Relaxed structures from a DFT study of the asymmetric 45° grain boundary (11 -2 -9 -8)/(-3 10 -7 -12) in hcp Ru

They can include metastable forms and reference structures, such as a clean host or a free molecule. Learned potentials proposed many of the starting structures, and made any amorphous part.

A form of the boundary (Ru284), relaxed in r2SCAN:
284
Lattice="11.129 0 -0.0059 -1.9711 11.4576 0.0003 3.2108 4.0751 30.6723" pbc="T T T"
Ru 8.509 10.31 0.032
Ru 3.59 9.145 0.22
Ru 4.902 11.45 0.152
Ru -0.002 10.278 0.412
Ru -1.299 7.988 0.456
Ru 6.202 9.115 0.575
Ru 4.904 6.819 0.667
Ru 1.313 7.957 0.809
Ru -0.001 5.654 0.878
Ru 7.525 6.79 0.997
Ru 6.216 4.5 1.095
Ru 2.621 5.619 1.249
Ru 1.299 3.324 1.302
Ru 8.823 4.464 1.436
Ru 7.516 2.166 1.536
Ru 2.611 1.003 1.745
Ru 3.927 3.308 1.683
Ru 10.138 2.13 1.855
Ru 6.865 11.312 1.909
Ru 5.225 0.978 2.122
Ru 1.956 10.132 2.171
Ru 8.182 8.978 2.35
Ru 9.484 11.263 2.302
Ru 4.566 10.136 2.442
Ru 3.264 7.807 2.567
Ru 9.485 6.664 2.778
Ru -0.328 8.935 2.756
Ru 5.867 7.771 2.915
Ru 4.561 5.482 3.031
Ru -0.332 4.285 3.181
Ru 0.973 6.624 3.157
Ru 7.156 5.487 3.358
Ru 5.855 3.188 3.472
Ru 0.939 1.975 3.644
Ru 2.285 4.263 3.605
Ru 7.191 0.812 3.841
Ru 8.48 3.152 3.77
Ru 3.548 1.987 4.036
Ru 6.548 9.971 4.134
Ru 0.355 11.134 4.097
Ru 9.81 0.825 4.195
Ru 2.927 11.094 4.443
Ru 7.816 7.678 4.649
Ru 1.654 8.775 4.558
Ru 9.145 9.953 4.625
Ru 4.319 8.862 4.682
Ru 2.988 6.508 4.91
Ru 9.167 5.291 5
Ru -0.655 7.581 5.062
Ru 0.638 5.262 5.326
Ru 5.593 6.445 5.348
Ru 4.23 4.183 5.434
Ru 10.439 3.011 5.643
Ru 5.505 1.828 5.68
Ru 6.891 4.176 5.73
Ru 1.911 2.854 5.929
Ru 8.08 1.838 6.002
Ru -1.276 12.056 5.959
Ru -0.027 9.748 6.255
Ru 7.209 10.971 6.332
Ru 1.397 12.031 6.548
Ru 6.164 8.648 6.623
Ru 4.521 10.909 6.61
Ru 3.487 8.31 6.813
Ru 8.056 6.663 6.912
Ru 1.342 7.267 6.871
Ru 10.22 5.052 7.316
Ru 2.064 4.89 7.38
Ru 8.533 9.26 7.484
Ru 3.837 2.95 7.645
Ru 6.401 2.637 7.833
Ru 10.363 7.631 7.819
Ru 4.271 5.893 7.877
Ru 8.897 12 8.16
Ru 6.308 12.311 8.229
Ru 6.675 5.155 8.288
Ru 2.395 9.913 8.398
Ru 11.324 3.12 8.55
Ru 8.71 3.44 8.566
Ru -0.208 10.268 8.556
Ru 2.132 1.385 8.932
Ru 7.026 7.839 8.994
Ru 4.46 8.189 8.999
Ru 2.753 12.448 9.015
Ru 0.484 5.784 9.345
Ru 8.927 6.08 9.331
Ru 4.713 10.75 9.437
Ru 7.352 10.378 9.558
Ru 2.413 4.002 9.724
Ru 5.026 3.675 9.809
Ru 0.798 8.335 9.922
Ru 9.303 8.694 9.94
Ru 9.628 1.627 10.234
Ru 6.963 1.918 10.217
Ru 2.813 6.603 10.264
Ru 5.372 6.217 10.365
Ru 1.106 10.975 10.623
Ru 9.589 11.32 10.568
Ru 7.336 4.494 10.737
Ru 10.001 4.176 10.776
Ru 3.055 9.223 10.927
Ru 11.961 2.455 11.12
Ru 5.715 8.904 11.101
Ru 3.418 2.069 11.181
Ru 7.645 7.127 11.449
Ru 10.271 6.796 11.48
Ru 3.414 11.797 11.563
Ru 6.022 11.473 11.679
Ru 1.106 5.067 11.807
Ru 3.721 4.72 11.882
Ru 7.991 9.753 12.035
Ru 10.634 9.389 12.088
Ru 8.324 2.637 12.337
Ru 5.674 2.982 12.254
Ru 1.447 7.659 12.409
Ru 4.057 7.307 12.498
Ru -0.206 12.018 12.72
Ru 8.307 12.356 12.679
Ru 8.644 5.228 12.929
Ru 6.023 5.569 12.867
Ru 1.752 10.279 13.086
Ru 4.369 9.919 13.151
Ru 2.102 3.147 13.347
Ru 10.62 3.503 13.275
Ru 6.336 8.186 13.522
Ru 8.973 7.846 13.588
Ru 2.089 12.875 13.708
Ru 4.705 12.527 13.779
Ru 10.94 6.109 13.934
Ru 2.412 5.765 13.988
Ru 6.67 10.796 14.148
Ru 9.291 10.45 14.21
Ru 4.366 4.026 14.349
Ru 6.998 3.681 14.424
Ru 2.742 8.365 14.622
Ru 11.256 8.716 14.558
Ru 9.617 13.059 14.85
Ru 6.996 13.407 14.78
Ru 4.703 6.635 14.983
Ru 7.337 6.281 15.057
Ru 0.45 11.321 15.202
Ru 3.054 10.982 15.266
Ru 9.298 4.548 15.408
Ru 11.902 4.209 15.472
Ru 5.015 9.25 15.617
Ru 7.649 8.896 15.692
Ru 2.735 2.471 15.824
Ru 5.356 2.124 15.894
Ru 1.096 6.815 16.116
Ru 9.611 7.166 16.052
Ru 7.987 11.505 16.325
Ru 5.354 11.85 16.251
Ru 5.683 4.735 16.526
Ru 3.062 5.081 16.464
Ru 1.412 9.421 16.74
Ru 9.94 9.766 16.686
Ru 7.647 3.004 16.896
Ru 10.263 2.656 16.966
Ru 3.379 7.685 17.086
Ru 6.016 7.345 17.153
Ru 10.25 12.384 17.328
Ru 1.732 12.028 17.399
Ru 7.984 5.611 17.523
Ru 10.6 5.252 17.589
Ru 3.709 10.303 17.745
Ru 6.329 9.962 17.807
Ru 4.045 3.175 17.995
Ru 12.558 3.513 17.955
Ru 8.296 8.224 18.176
Ru 10.906 7.872 18.266
Ru 4.028 12.894 18.338
Ru 6.678 12.549 18.42
Ru 4.361 5.778 18.64
Ru 1.719 6.142 18.587
Ru 8.632 10.811 18.792
Ru 11.247 10.464 18.868
Ru 6.33 4.058 18.995
Ru 8.939 3.734 19.111
Ru 4.707 8.404 19.226
Ru 2.082 8.734 19.194
Ru 8.934 13.462 19.493
Ru 6.638 6.627 19.573
Ru 0.391 13.076 19.555
Ru 9.298 6.308 19.747
Ru 5.016 11.037 19.937
Ru 2.351 11.355 19.898
Ru 2.763 4.211 20.106
Ru 11.246 4.556 20.051
Ru 6.98 9.314 20.309
Ru 9.539 8.928 20.41
Ru 2.724 13.903 20.44
Ru 5.389 13.612 20.457
Ru 3.049 6.836 20.734
Ru 11.555 7.196 20.752
Ru 7.326 11.855 20.865
Ru 9.94 11.529 20.95
Ru 5 5.152 21.116
Ru 7.639 4.78 21.238
Ru 3.426 9.45 21.343
Ru 11.868 9.746 21.33
Ru 9.599 3.083 21.659
Ru 7.892 7.342 21.675
Ru 5.327 7.692 21.68
Ru 10.22 14.146 21.742
Ru 12.56 5.263 22.119
Ru 3.642 12.091 22.108
Ru 1.029 12.411 22.125
Ru 9.958 5.618 22.276
Ru 6.045 3.22 22.445
Ru 5.677 10.376 22.387
Ru 3.455 3.53 22.514
Ru 8.082 9.638 22.797
Ru 5.952 12.894 22.841
Ru 1.99 7.9 22.856
Ru 8.515 12.58 23.03
Ru 3.819 6.27 23.19
Ru 10.288 10.641 23.294
Ru 2.132 10.479 23.358
Ru 11.011 8.263 23.804
Ru 4.296 8.868 23.762
Ru 8.865 7.221 23.861
Ru 10.955 3.5 24.126
Ru 7.831 4.621 24.064
Ru 6.189 6.882 24.052
Ru 5.144 4.559 24.343
Ru 12.38 5.783 24.419
Ru 13.628 3.475 24.715
Ru 10.441 12.677 24.745
Ru 4.272 13.693 24.672
Ru 5.462 11.355 24.944
Ru 1.914 12.52 25.031
Ru 6.847 13.703 24.995
Ru 8.122 11.348 25.24
Ru 6.759 9.085 25.326
Ru 11.714 10.269 25.348
Ru 13.007 7.95 25.613
Ru 3.186 10.24 25.674
Ru 9.365 9.022 25.764
Ru 3.207 5.578 26.05
Ru 8.033 6.669 25.992
Ru 4.536 7.853 26.025
Ru 10.698 6.756 26.117
Ru 9.426 4.436 26.231
Ru 5.804 5.56 26.541
Ru 2.542 14.706 26.48
Ru 11.997 4.397 26.577
Ru 8.804 13.544 26.638
Ru 5.161 14.718 26.833
Ru 3.873 12.379 26.905
Ru 11.413 13.555 27.03
Ru 10.067 11.268 27.07
Ru 6.497 12.343 27.202
Ru 5.196 10.043 27.316
Ru 11.379 8.906 27.517
Ru 12.685 11.246 27.493
Ru 7.791 10.049 27.643
Ru 6.485 7.76 27.759
Ru 12.68 6.596 27.918
Ru 2.868 8.867 27.896
Ru 9.088 7.724 28.108
Ru 7.787 5.395 28.232
Ru 4.171 6.553 28.325
Ru 13.997 4.268 28.366
Ru 10.396 5.399 28.504
Ru 7.128 14.553 28.553
Ru 5.487 4.219 28.765
Ru 2.215 13.4 28.819
Ru 9.741 14.528 28.929
Ru 8.425 12.223 28.991
Ru 4.836 13.365 29.138
Ru 3.53 11.066 29.238
Ru 9.731 9.912 29.426
Ru 11.053 12.207 29.372
Ru 6.137 11.031 29.579
Ru 4.827 8.741 29.677
Ru 12.353 9.877 29.796
Ru 11.04 7.574 29.865
Ru 7.448 8.711 30.007
Ru 6.15 6.416 30.1
Ru 13.652 7.543 30.219
Ru 12.354 5.253 30.262
Ru 7.451 4.081 30.522
Ru 8.762 6.386 30.454
Ru 3.843 5.221 30.642
